Relaxed surfaces of YOBr (P4/nmm)

Miller indices refer to the conventional cell with roughly a = 3.8 Å, c = 8.2 Å. A slab's termination, or an adsorbate's site, needn't be the most stable one. Unless it was free, the lattice is the bulk crystal's, which may come from another functional.

A (001) slab (4 Br, 4 O and 4 Y atoms), relaxed in r2SCAN+rVV10:
12
Lattice="3.8322 0 0 0 3.8322 0 0 0 29.0294" pbc="T T F"
Br 2.874 2.874 7.624
Y 0.958 0.958 9.275
O 2.874 0.958 10.401
O 0.958 2.874 10.401
Y 2.874 2.874 11.527
Br 0.958 0.958 13.156
Br 2.874 2.874 15.874
Y 0.958 0.958 17.502
O 2.874 0.958 18.629
O 0.958 2.874 18.629
Y 2.874 2.874 19.754
Br 0.958 0.958 21.406

A (001) slab (6 Br, 6 O and 6 Y atoms), relaxed in r2SCAN+rVV10 with the first 6 atoms held:
18
Lattice="3.8322 0 0 0 3.8322 0 0 0 37.2503" pbc="T T F"
Br 2.874 2.874 15.871
Y 0.958 0.958 17.499
O 2.874 0.958 18.625
O 0.958 2.874 18.625
Y 2.874 2.874 19.751
Br 0.958 0.958 21.379
Br 2.874 2.874 7.624
Y 0.958 0.958 9.275
O 2.874 0.958 10.401
O 0.958 2.874 10.401
Y 2.874 2.874 11.527
Br 0.958 0.958 13.156
Br 2.874 2.874 24.095
Y 0.958 0.958 25.723
O 2.874 0.958 26.849
O 0.958 2.874 26.849
Y 2.874 2.874 27.975
Br 0.958 0.958 29.627
